Relaxed structures from a DFT study of trifluoroacetylacetone (enol) adsorbed on hydroxylated monoclinic ZrO2(-111), with 4.5 bridging OH per nm²

They can include metastable forms and reference structures, such as a clean host or a free molecule. Learned potentials proposed many of the starting structures, and made any amorphous part.

A slab (C5F3H17O80Zr36), relaxed in r2SCAN+rVV10 with the first 45 atoms held:
141
Lattice="11.9703 0 0 -4.9808 11.1149 0 0 0 31" pbc="T T F"
H 0.136 2.003 5.001
H 6.455 5.707 5.001
H 0.808 9.414 5
H 7.439 2.711 5.131
H 1.79 6.416 5.131
H -3.862 10.115 5.135
O -0.314 2.757 5.399
O 6.005 6.461 5.4
O 0.357 10.167 5.4
O 7.946 3.331 5.665
O 2.297 7.037 5.664
O -3.355 10.739 5.665
O 10.665 0.424 6.316
O 5.014 4.129 6.315
O -0.636 7.834 6.316
O 4.149 0.677 6.63
O 8.146 0.699 6.563
Zr 9.684 2.355 6.648
O -1.501 4.382 6.631
O 2.496 4.404 6.561
Zr 4.033 6.059 6.648
O -3.155 8.109 6.562
O 4.819 8.087 6.63
Zr -1.617 9.764 6.647
Zr 3.741 2.632 7.046
Zr -1.91 6.337 7.046
Zr 4.411 10.042 7.046
Zr 6.226 0.108 7.101
Zr 0.575 3.813 7.1
Zr 6.894 7.518 7.101
O 1.75 2.014 7.175
O 8.07 5.719 7.178
O 2.42 9.424 7.178
Zr 0.501 0.4 7.405
Zr 6.821 4.106 7.405
Zr 1.17 7.811 7.405
O 5.89 2.14 7.743
O 0.24 5.845 7.743
O 6.559 9.55 7.743
O -0.659 2.231 8.026
O 5.661 5.936 8.027
O 0.011 9.641 8.027
O 8.57 3.07 8.241
O 2.919 6.775 8.241
O -2.731 10.48 8.24
O 3.793 3.02 8.987
O -1.855 6.704 8.989
O 4.479 10.425 8.982
O 6.676 0.189 9.307
O 1.033 3.904 9.324
O 7.356 7.602 9.32
O 0.241 0.317 9.547
O 6.566 4.024 9.544
O 0.908 7.718 9.543
Zr 5.539 2.041 9.849
Zr -0.083 5.736 9.845
Zr 6.235 9.44 9.853
O 4.245 0.464 10.024
O -1.399 4.166 10.043
O 4.915 7.879 10.005
Zr -0.271 2.34 10.183
Zr 6.037 6.043 10.172
Zr 0.385 9.746 10.165
Zr 8.63 3.551 10.264
Zr 2.969 7.263 10.255
Zr -2.685 10.967 10.26
O 9.749 1.726 10.436
O 4.093 5.441 10.417
O -1.568 9.135 10.401
Zr 8.427 0.144 10.546
Zr 2.786 3.865 10.603
Zr -2.874 7.574 10.582
O 1.788 1.876 10.878
O 8.112 5.566 10.884
O 2.446 9.283 10.866
O 7.31 1.986 11.061
O 1.656 5.702 11.124
O -4.003 9.408 11.112
O 4.53 2.903 11.447
O -1.104 6.601 11.438
O 5.209 10.299 11.448
O -0.209 2.808 12.218
O 6.106 6.57 12.189
O 0.422 10.178 12.191
O 3.338 7.386 12.391
O -2.317 11.065 12.396
O 8.994 3.64 12.484
O 8.084 0.041 12.636
O 2.449 3.752 12.709
O -3.217 7.463 12.678
Zr 1.546 1.77 13.029
Zr 7.848 5.477 12.996
Zr 2.173 9.191 13.017
O 6.593 3.87 13.134
O 0.239 0.179 13.246
Zr 7.686 2.025 13.215
Zr 2.134 5.797 13.33
O 0.939 7.579 13.284
Zr -3.564 9.493 13.332
Zr 4.594 3.263 13.432
Zr -1.061 6.98 13.375
Zr 5.239 10.728 13.388
O 5.759 1.432 13.629
Zr -1.26 3.596 13.831
O 4.196 5.255 13.755
Zr 4.961 7.296 13.761
O -1.484 8.918 13.804
Zr -0.697 10.954 13.783
O 9.707 1.571 13.903
O 0.189 5.204 13.864
O 6.485 8.909 13.87
O 3.313 1.757 14.147
O -2.344 5.477 14.094
O 3.979 9.216 14.104
O 0.452 2.532 14.735
O 1.061 10.003 14.749
O 6.639 6.192 14.771
O 3.031 6.868 15.027
O -2.683 10.546 15.024
H 1.55 10.593 15.334
H 1.852 0.18 15.435
O 7.699 2.359 15.423
H 6.067 4.671 15.433
H 7.175 6.643 15.433
H 2.577 7.614 15.436
H 0.893 2.958 15.473
H 8.714 2.59 15.606
O 5.812 3.751 15.704
O 9.827 3.426 15.877
C 6.945 3.171 16.32
H -1.388 5.862 16.6
C 9.187 4.267 16.696
F 5.513 1.308 16.765
C 7.855 4.179 16.946
C 6.352 2.188 17.355
C -1.914 5.281 17.361
H 7.405 4.848 17.667
F 7.317 1.476 17.948
H -1.155 4.772 17.959
H -2.48 5.954 18.003
F 5.664 2.832 18.302

A slab (C5F3H17O80Zr36), relaxed in r2SCAN+rVV10 with the first 45 atoms held:
141
Lattice="11.9703 0 0 -4.9808 11.1149 0 0 0 31" pbc="T T F"
H 0.136 2.003 5.001
H 6.455 5.707 5.001
H 0.808 9.414 5
H 7.439 2.711 5.131
H 1.79 6.416 5.131
H -3.862 10.115 5.135
O -0.314 2.757 5.399
O 6.005 6.461 5.4
O 0.357 10.167 5.4
O 7.946 3.331 5.665
O 2.297 7.037 5.664
O -3.355 10.739 5.665
O 10.665 0.424 6.316
O 5.014 4.129 6.315
O -0.636 7.834 6.316
O 4.149 0.677 6.63
O 8.146 0.699 6.563
Zr 9.684 2.355 6.648
O -1.501 4.382 6.631
O 2.496 4.404 6.561
Zr 4.033 6.059 6.648
O -3.155 8.109 6.562
O 4.819 8.087 6.63
Zr -1.617 9.764 6.647
Zr 3.741 2.632 7.046
Zr -1.91 6.337 7.046
Zr 4.411 10.042 7.046
Zr 6.226 0.108 7.101
Zr 0.575 3.813 7.1
Zr 6.894 7.518 7.101
O 1.75 2.014 7.175
O 8.07 5.719 7.178
O 2.42 9.424 7.178
Zr 0.501 0.4 7.405
Zr 6.821 4.106 7.405
Zr 1.17 7.811 7.405
O 5.89 2.14 7.743
O 0.24 5.845 7.743
O 6.559 9.55 7.743
O -0.659 2.231 8.026
O 5.661 5.936 8.027
O 0.011 9.641 8.027
O 8.57 3.07 8.241
O 2.919 6.775 8.241
O -2.731 10.48 8.24
O 3.795 2.995 8.989
O -1.854 6.717 8.99
O 4.462 10.425 8.996
O 6.691 0.193 9.333
O 1.036 3.905 9.311
O 7.348 7.609 9.326
O 0.239 0.315 9.543
O 6.564 4.013 9.55
O 0.911 7.725 9.542
Zr -0.093 5.735 9.843
Zr 5.579 2.023 9.851
Zr 6.202 9.458 9.879
O 4.254 0.462 10.044
O -1.409 4.178 10.019
O 4.915 7.864 10.03
Zr -0.279 2.344 10.158
Zr 6.045 6.042 10.162
Zr 2.973 7.237 10.239
Zr 0.386 9.753 10.17
Zr -2.689 10.963 10.244
Zr 8.614 3.548 10.275
O 9.75 1.735 10.408
O 4.088 5.422 10.393
O -1.565 9.142 10.406
Zr 8.458 0.17 10.625
Zr 2.774 3.859 10.582
Zr -2.881 7.573 10.583
O 1.778 1.87 10.872
O 8.1 5.582 10.88
O 2.461 9.267 10.862
O 7.309 1.985 11.143
O 1.645 5.701 11.119
O -3.998 9.41 11.111
O 4.549 2.902 11.432
O -1.076 6.627 11.447
O 5.195 10.285 11.488
O -0.201 2.875 12.163
O 6.09 6.476 12.198
O 0.44 10.149 12.229
O 8.948 3.687 12.405
O 3.321 7.329 12.38
O -2.317 11.075 12.382
O 8.071 0.009 12.725
O 2.435 3.747 12.681
O -3.203 7.463 12.68
Zr 2.247 9.142 12.934
Zr 1.474 1.786 13.007
Zr 7.834 5.465 13.025
O 0.244 0.168 13.207
Zr 2.135 5.773 13.333
Zr -3.591 9.48 13.321
Zr 7.764 2.043 13.442
Zr 4.588 3.227 13.373
O 6.602 3.828 13.409
Zr -1.041 6.986 13.384
O 0.977 7.613 13.459
Zr 5.233 10.694 13.525
O 9.855 1.585 13.62
O 5.737 1.405 13.733
Zr -1.354 3.585 13.746
Zr -0.777 10.988 13.723
O 4.195 5.195 13.754
Zr 4.981 7.217 13.79
O 6.507 8.849 13.828
O 0.195 5.2 13.852
O -1.466 8.933 13.856
O 3.257 1.779 14.127
O -2.323 5.511 14.105
O 3.963 9.088 14.098
O 0.353 2.57 14.764
O 6.717 6.269 14.778
O 1.089 10.078 14.905
O 8.812 3.206 15.049
O -2.711 10.564 15.019
O 3.094 6.768 15.067
H 0.88 3.233 15.224
H 1.754 10.802 15.24
H 7.224 6.929 15.264
H 1.791 0.204 15.382
O 7.849 0.625 15.424
H 8.387 3.979 15.435
H 2.688 7.562 15.429
H 0.936 9.419 15.591
O 5.623 10.92 15.706
C 8.108 1.032 16.614
F 6.394 2.682 16.644
C 10.503 0.399 16.793
C 9.29 0.967 17.297
H 0.306 1.419 17.257
C 6.883 1.628 17.319
F 5.895 0.698 17.357
H -4.56 10.788 17.472
C -0.227 0.536 17.626
H 9.318 1.394 18.289
F 7.106 2.021 18.578
H 11.532 0.679 18.684

A slab (C5F3H17O80Zr36), relaxed in r2SCAN+rVV10 with the first 45 atoms held:
141
Lattice="11.9703 0 0 -4.9808 11.1149 0 0 0 31" pbc="T T F"
H 0.136 2.003 5.001
H 6.455 5.707 5.001
H 0.808 9.414 5
H 7.439 2.711 5.131
H 1.79 6.416 5.131
H -3.862 10.115 5.135
O -0.314 2.757 5.399
O 6.005 6.461 5.4
O 0.357 10.167 5.4
O 7.946 3.331 5.665
O 2.297 7.037 5.664
O -3.355 10.739 5.665
O 10.665 0.424 6.316
O 5.014 4.129 6.315
O -0.636 7.834 6.316
O 4.149 0.677 6.63
O 8.146 0.699 6.563
Zr 9.684 2.355 6.648
O -1.501 4.382 6.631
O 2.496 4.404 6.561
Zr 4.033 6.059 6.648
O -3.155 8.109 6.562
O 4.819 8.087 6.63
Zr -1.617 9.764 6.647
Zr 3.741 2.632 7.046
Zr -1.91 6.337 7.046
Zr 4.411 10.042 7.046
Zr 6.226 0.108 7.101
Zr 0.575 3.813 7.1
Zr 6.894 7.518 7.101
O 1.75 2.014 7.175
O 8.07 5.719 7.178
O 2.42 9.424 7.178
Zr 0.501 0.4 7.405
Zr 6.821 4.106 7.405
Zr 1.17 7.811 7.405
O 5.89 2.14 7.743
O 0.24 5.845 7.743
O 6.559 9.55 7.743
O -0.659 2.231 8.026
O 5.661 5.936 8.027
O 0.011 9.641 8.027
O 8.57 3.07 8.241
O 2.919 6.775 8.241
O -2.731 10.48 8.24
O 3.802 3.022 8.996
O -1.85 6.71 8.985
O 4.46 10.417 8.991
O 6.679 0.197 9.329
O 1.043 3.901 9.323
O 7.349 7.606 9.304
O 0.239 0.313 9.546
O 6.559 4.017 9.545
O 0.918 7.722 9.544
Zr -0.087 5.731 9.843
Zr 6.226 9.441 9.845
Zr 5.543 2.044 9.882
O 4.242 0.467 10.022
O -1.397 4.17 10.029
O 4.91 7.875 10.021
Zr 6.052 6.036 10.145
Zr -0.277 2.339 10.168
Zr 0.387 9.75 10.163
Zr 8.622 3.546 10.254
Zr 2.973 7.264 10.269
Zr -2.685 10.963 10.256
O 9.737 1.717 10.406
O 4.1 5.444 10.44
O -1.565 9.141 10.396
Zr 8.417 0.156 10.592
Zr 2.807 3.849 10.606
Zr -2.872 7.571 10.575
O 8.125 5.572 10.85
O 1.785 1.875 10.882
O 2.435 9.28 10.897
O 7.3 1.996 11.119
O 1.658 5.694 11.119
O -4.006 9.395 11.102
O -1.077 6.648 11.428
O 4.537 2.892 11.495
O 5.196 10.282 11.453
O 6.169 6.583 12.138
O -0.246 2.767 12.19
O 0.426 10.214 12.199
O 8.99 3.658 12.39
O -2.33 11.042 12.381
O 3.277 7.396 12.456
O 8.071 0.044 12.699
O 2.45 3.745 12.725
O -3.188 7.451 12.674
Zr 1.508 1.756 13.012
Zr 7.876 5.469 13
Zr 2.167 9.194 13.051
O 6.552 3.904 13.23
O 0.253 0.162 13.266
Zr 7.723 2.092 13.327
Zr 2.061 5.743 13.282
Zr -3.52 9.488 13.313
Zr -1.063 6.952 13.383
Zr 5.246 10.685 13.389
Zr 4.566 3.331 13.518
O 0.959 7.559 13.476
O 0.092 5.125 13.617
O 4.141 5.406 13.736
Zr 5.089 7.319 13.687
O 9.807 1.507 13.805
Zr -1.362 3.539 13.77
O -1.469 8.932 13.8
O 6.516 8.913 13.84
Zr -0.694 10.956 13.777
O 5.824 1.512 13.883
O 3.3 1.717 14.068
O -2.342 5.476 14.132
O 3.971 9.156 14.139
O 6.771 6.245 14.682
O 0.376 2.552 14.752
O 1.043 10.036 14.78
O 8.609 3.15 15.018
O -2.685 10.544 15.039
H 1.543 10.721 15.236
H 7.218 6.774 15.348
H 1.79 0.173 15.388
H 0.908 3.058 15.377
H 8.154 3.903 15.414
O 2.106 5.562 15.503
O 4.228 3.665 15.758
H 4.214 6.117 15.912
O 4.477 7.055 15.925
H 3.677 7.555 16.13
F -0.448 5.793 16.543
C 1.788 4.993 16.586
C 3.533 3.213 16.694
H 3.492 1.112 16.807
C 2.35 3.867 17.164
H 5.035 1.825 17.285
C 0.647 5.711 17.325
C 3.955 1.939 17.359
F 1.026 6.967 17.615
H 1.894 3.491 18.069
H 3.627 1.873 18.395
F 0.278 5.119 18.468

A slab (C5F3H17O80Zr36), relaxed in r2SCAN+rVV10 with the first 45 atoms held:
141
Lattice="11.9703 0 0 -4.9808 11.1149 0 0 0 31" pbc="T T F"
H 0.136 2.003 5.001
H 6.455 5.707 5.001
H 0.808 9.414 5
H 7.439 2.711 5.131
H 1.79 6.416 5.131
H -3.862 10.115 5.135
O -0.314 2.757 5.399
O 6.005 6.461 5.4
O 0.357 10.167 5.4
O 7.946 3.331 5.665
O 2.297 7.037 5.664
O -3.355 10.739 5.665
O 10.665 0.424 6.316
O 5.014 4.129 6.315
O -0.636 7.834 6.316
O 4.149 0.677 6.63
O 8.146 0.699 6.563
Zr 9.684 2.355 6.648
O -1.501 4.382 6.631
O 2.496 4.404 6.561
Zr 4.033 6.059 6.648
O -3.155 8.109 6.562
O 4.819 8.087 6.63
Zr -1.617 9.764 6.647
Zr 3.741 2.632 7.046
Zr -1.91 6.337 7.046
Zr 4.411 10.042 7.046
Zr 6.226 0.108 7.101
Zr 0.575 3.813 7.1
Zr 6.894 7.518 7.101
O 1.75 2.014 7.175
O 8.07 5.719 7.178
O 2.42 9.424 7.178
Zr 0.501 0.4 7.405
Zr 6.821 4.106 7.405
Zr 1.17 7.811 7.405
O 5.89 2.14 7.743
O 0.24 5.845 7.743
O 6.559 9.55 7.743
O -0.659 2.231 8.026
O 5.661 5.936 8.027
O 0.011 9.641 8.027
O 8.57 3.07 8.241
O 2.919 6.775 8.241
O -2.731 10.48 8.24
O 3.802 3.01 8.986
O -1.853 6.729 8.981
O 4.469 10.426 9.001
O 6.702 0.197 9.329
O 1.033 3.895 9.304
O 7.344 7.617 9.322
O 0.243 0.319 9.542
O 6.56 4.018 9.548
O 0.911 7.725 9.547
Zr 5.58 2.024 9.848
Zr -0.093 5.729 9.836
Zr 6.207 9.466 9.881
O 4.253 0.466 9.994
O -1.413 4.174 10
O 4.909 7.872 10.02
Zr -0.283 2.342 10.163
Zr 6.03 6.053 10.159
Zr 0.399 9.754 10.171
Zr -2.672 10.977 10.243
Zr 8.612 3.556 10.271
Zr 2.964 7.254 10.26
O 9.745 1.738 10.418
O 4.093 5.423 10.423
O -1.554 9.139 10.429
Zr 8.453 0.16 10.621
Zr 2.77 3.853 10.573
Zr -2.884 7.574 10.561
O 1.78 1.87 10.877
O 8.071 5.601 10.879
O 2.463 9.273 10.892
O 7.309 1.994 11.142
O 1.637 5.683 11.098
O -3.984 9.417 11.11
O 4.54 2.877 11.434
O -1.133 6.572 11.428
O 5.234 10.296 11.507
O -0.184 2.89 12.167
O 6.086 6.565 12.219
O 0.466 10.268 12.176
O 8.966 3.722 12.393
O 3.324 7.3 12.386
O -2.275 11.096 12.385
O 8.101 0.045 12.71
O 2.448 3.752 12.677
O -3.211 7.487 12.678
Zr 1.498 1.777 13.022
Zr 7.837 5.49 13.023
Zr 2.218 9.173 13.016
O 0.265 0.133 13.222
O 0.93 7.592 13.213
O 6.586 3.87 13.312
Zr 2.082 5.774 13.306
Zr -1.055 6.991 13.349
Zr -3.418 9.525 13.266
Zr 7.765 2.083 13.401
Zr 4.58 3.244 13.368
Zr 5.201 10.802 13.52
O 9.875 1.645 13.593
Zr -1.339 3.622 13.744
O -1.425 8.954 13.745
O 5.792 1.495 13.832
O 0.167 5.224 13.848
O 4.154 5.2 13.841
Zr 4.917 7.138 13.799
Zr -0.632 10.984 13.781
O 4.072 9.086 14.024
O 3.296 1.779 14.126
O -2.339 5.53 14.114
O 6.676 8.801 14.147
O 0.349 2.567 14.734
O 1.092 9.986 14.73
O 6.686 6.189 14.791
O 8.769 3.233 15.034
O 2.927 6.836 15.025
H 6.57 9.217 15.023
O -2.611 10.539 15.012
H 1.697 10.653 15.107
O 8.189 0.554 15.302
H 7.202 6.843 15.274
H 1.9 0.148 15.441
H 0.859 3.059 15.385
H 8.365 4.023 15.409
H 2.468 7.59 15.414
O 5.873 10.769 15.671
H 6.42 1.971 16.384
C 8.308 0.972 16.488
C 10.61 0.149 16.809
C 7.135 1.645 17.138
C 9.473 0.78 17.265
F 0.852 0.779 17.371
H 6.638 0.927 17.798
H 7.453 2.488 17.751
F 7.259 9.844 17.768
C 6.815 11.112 17.771
H 9.469 1.143 18.282
F 11.517 0.328 19.038

A slab (C5F3H17O80Zr36), relaxed in r2SCAN+rVV10 with the first 45 atoms held:
141
Lattice="11.9703 0 0 -4.9808 11.1149 0 0 0 31" pbc="T T F"
H 0.136 2.003 5.001
H 6.455 5.707 5.001
H 0.808 9.414 5
H 7.439 2.711 5.131
H 1.79 6.416 5.131
H -3.862 10.115 5.135
O -0.314 2.757 5.399
O 6.005 6.461 5.4
O 0.357 10.167 5.4
O 7.946 3.331 5.665
O 2.297 7.037 5.664
O -3.355 10.739 5.665
O 10.665 0.424 6.316
O 5.014 4.129 6.315
O -0.636 7.834 6.316
O 4.149 0.677 6.63
O 8.146 0.699 6.563
Zr 9.684 2.355 6.648
O -1.501 4.382 6.631
O 2.496 4.404 6.561
Zr 4.033 6.059 6.648
O -3.155 8.109 6.562
O 4.819 8.087 6.63
Zr -1.617 9.764 6.647
Zr 3.741 2.632 7.046
Zr -1.91 6.337 7.046
Zr 4.411 10.042 7.046
Zr 6.226 0.108 7.101
Zr 0.575 3.813 7.1
Zr 6.894 7.518 7.101
O 1.75 2.014 7.175
O 8.07 5.719 7.178
O 2.42 9.424 7.178
Zr 0.501 0.4 7.405
Zr 6.821 4.106 7.405
Zr 1.17 7.811 7.405
O 5.89 2.14 7.743
O 0.24 5.845 7.743
O 6.559 9.55 7.743
O -0.659 2.231 8.026
O 5.661 5.936 8.027
O 0.011 9.641 8.027
O 8.57 3.07 8.241
O 2.919 6.775 8.241
O -2.731 10.48 8.24
O 3.801 3.005 8.985
O -1.86 6.712 8.991
O 4.471 10.431 8.996
O 6.694 0.196 9.324
O 1.03 3.901 9.304
O 7.349 7.607 9.328
O 0.24 0.312 9.545
O 6.569 4.018 9.544
O 0.909 7.723 9.546
Zr 5.564 2.026 9.843
Zr -0.094 5.736 9.845
Zr 6.213 9.454 9.882
O 4.253 0.465 10.029
O -1.41 4.17 10.021
O 4.912 7.876 10.022
Zr -0.268 2.331 10.144
Zr 6.037 6.045 10.163
Zr 0.393 9.749 10.169
Zr 8.623 3.559 10.269
Zr 2.965 7.258 10.256
Zr -2.678 10.956 10.254
O 9.751 1.739 10.44
O 4.086 5.436 10.396
O -1.563 9.127 10.406
Zr 8.457 0.144 10.606
Zr 2.779 3.867 10.574
Zr -2.884 7.565 10.592
O 1.805 1.867 10.85
O 8.085 5.575 10.897
O 2.454 9.285 10.883
O 7.308 1.989 11.12
O 1.644 5.69 11.102
O -4 9.405 11.119
O 4.574 2.943 11.428
O -1.124 6.577 11.453
O 5.206 10.302 11.495
O -0.151 2.878 12.138
O 6.076 6.509 12.199
O 0.423 10.177 12.19
O 3.32 7.337 12.382
O -2.311 11.068 12.39
O 8.927 3.691 12.456
O 8.101 0.04 12.725
O 2.462 3.747 12.674
O -3.229 7.454 12.699
Zr 1.556 1.764 12.999
Zr 2.178 9.166 13.013
Zr 7.817 5.489 13.051
O 0.232 0.199 13.23
Zr 7.711 2.038 13.282
Zr 2.131 5.783 13.314
O 0.923 7.572 13.267
Zr -3.578 9.502 13.327
Zr 4.587 3.247 13.383
Zr -1.073 6.979 13.389
O 6.61 3.854 13.478
Zr 5.236 10.741 13.518
O 5.742 1.42 13.616
O 9.791 1.701 13.736
Zr -1.231 3.614 13.686
O 0.196 5.208 13.84
O 4.181 5.227 13.8
Zr 4.956 7.251 13.778
O -1.493 8.917 13.805
Zr -0.693 10.949 13.77
O 6.494 8.921 13.883
O 3.308 1.771 14.133
O -2.348 5.451 14.139
O 3.97 9.127 14.07
O 0.451 2.54 14.682
O 6.693 6.331 14.78
O 1.046 9.962 14.752
O 2.969 6.84 15.04
O -2.692 10.56 15.018
H 7.194 7.016 15.236
H 0.899 3.069 15.347
H 1.834 0.198 15.413
H 2.465 7.584 15.389
H 1.578 10.467 15.378
O 7.756 1.852 15.504
O 4.905 11.077 15.758
H 9.871 2.406 15.91
O 10.129 3.346 15.925
H 9.325 3.841 16.131
F 5.197 2.058 16.546
C 7.441 1.282 16.588
C 4.214 10.626 16.698
H 4.187 8.525 16.818
C 8.01 0.161 17.168
C 6.294 1.992 17.326
H 5.726 9.249 17.294
C 4.644 9.357 17.367
F 6.66 3.255 17.608
H 2.576 10.9 18.074
H 4.317 9.292 18.403
F 5.935 1.403 18.473

A slab (H12O78Zr36), relaxed in r2SCAN+rVV10 with the first 45 atoms held:
126
Lattice="11.9703 0 0 -4.9808 11.1149 0 0 0 27" pbc="T T F"
H 0.136 2.003 5.001
H 6.455 5.707 5.001
H 0.808 9.414 5
H 7.439 2.711 5.131
H 1.79 6.416 5.131
H -3.862 10.115 5.135
O -0.314 2.757 5.399
O 6.005 6.461 5.4
O 0.357 10.167 5.4
O 7.946 3.331 5.665
O 2.297 7.037 5.664
O -3.355 10.739 5.665
O 10.665 0.424 6.316
O 5.014 4.129 6.315
O -0.636 7.834 6.316
O 4.149 0.677 6.63
O 8.146 0.699 6.563
Zr 9.684 2.355 6.648
O -1.501 4.382 6.631
O 2.496 4.404 6.561
Zr 4.033 6.059 6.648
O -3.155 8.109 6.562
O 4.819 8.087 6.63
Zr -1.617 9.764 6.647
Zr 3.741 2.632 7.046
Zr -1.91 6.337 7.046
Zr 4.411 10.042 7.046
Zr 6.226 0.108 7.101
Zr 0.575 3.813 7.1
Zr 6.894 7.518 7.101
O 1.75 2.014 7.175
O 8.07 5.719 7.178
O 2.42 9.424 7.178
Zr 0.501 0.4 7.405
Zr 6.821 4.106 7.405
Zr 1.17 7.811 7.405
O 5.89 2.14 7.743
O 0.24 5.845 7.743
O 6.559 9.55 7.743
O -0.659 2.231 8.026
O 5.661 5.936 8.027
O 0.011 9.641 8.027
O 8.57 3.07 8.241
O 2.919 6.775 8.241
O -2.731 10.48 8.24
O 3.782 3.018 8.997
O -1.852 6.703 8.996
O 4.482 10.433 8.984
O 6.672 0.206 9.318
O 1.045 3.902 9.334
O 7.361 7.598 9.315
O 0.242 0.312 9.544
O 6.573 4.029 9.546
O 0.907 7.715 9.549
Zr -0.069 5.729 9.85
Zr 5.501 2.063 9.885
Zr 6.234 9.433 9.856
O 4.23 0.455 10.023
O -1.4 4.171 10.009
O 4.914 7.888 10.003
Zr -0.258 2.337 10.131
Zr 6.043 6.045 10.168
Zr 0.385 9.753 10.156
Zr 8.634 3.57 10.252
Zr 2.97 7.267 10.252
Zr -2.687 10.948 10.263
O 9.747 1.735 10.438
O 4.097 5.456 10.399
O -1.565 9.119 10.412
Zr 8.427 0.149 10.54
Zr -2.874 7.551 10.598
Zr 2.846 3.849 10.669
O 1.781 1.864 10.893
O 8.106 5.569 10.903
O 2.434 9.307 10.854
O 7.297 2.001 11.097
O 1.674 5.695 11.139
O -4.015 9.381 11.114
O 4.551 2.909 11.484
O -1.107 6.568 11.465
O 5.21 10.305 11.462
O -0.232 2.843 12.157
O 6.138 6.583 12.169
O 0.435 10.226 12.188
O 8.963 3.66 12.427
O 3.307 7.454 12.374
O -2.359 11.007 12.389
O 8.12 0.06 12.647
O -3.202 7.448 12.722
O 2.407 3.726 12.783
Zr 1.561 1.75 13.023
Zr 2.167 9.199 13.015
Zr 7.82 5.485 13.056
Zr 7.659 2.051 13.176
O 0.195 0.227 13.265
Zr 2.142 5.808 13.304
O 0.929 7.586 13.309
Zr -3.578 9.491 13.33
O 6.629 3.868 13.45
Zr -1.067 6.953 13.407
Zr 5.215 10.742 13.401
O 4.195 5.337 13.507
Zr 4.569 3.298 13.709
Zr -1.245 3.577 13.677
Zr 4.96 7.307 13.733
O 5.843 1.427 13.83
O 0.176 5.191 13.839
O -1.473 8.909 13.814
O 6.444 8.973 13.824
Zr -0.695 10.912 13.784
O 3.307 1.636 14.07
O 9.585 1.706 14.066
O 3.96 9.235 14.123
O -2.351 5.396 14.157
O 0.383 2.555 14.738
O 6.652 6.334 14.745
O 1.05 9.969 14.767
O 3.099 6.818 15.02
O -2.744 10.498 15.034
H 0.919 3.137 15.29
H 1.548 10.621 15.273
H 1.791 0.13 15.448
H 7.141 6.849 15.394
H 2.659 7.546 15.475
O 4.376 3.614 15.668
H 4.488 4.498 16.026
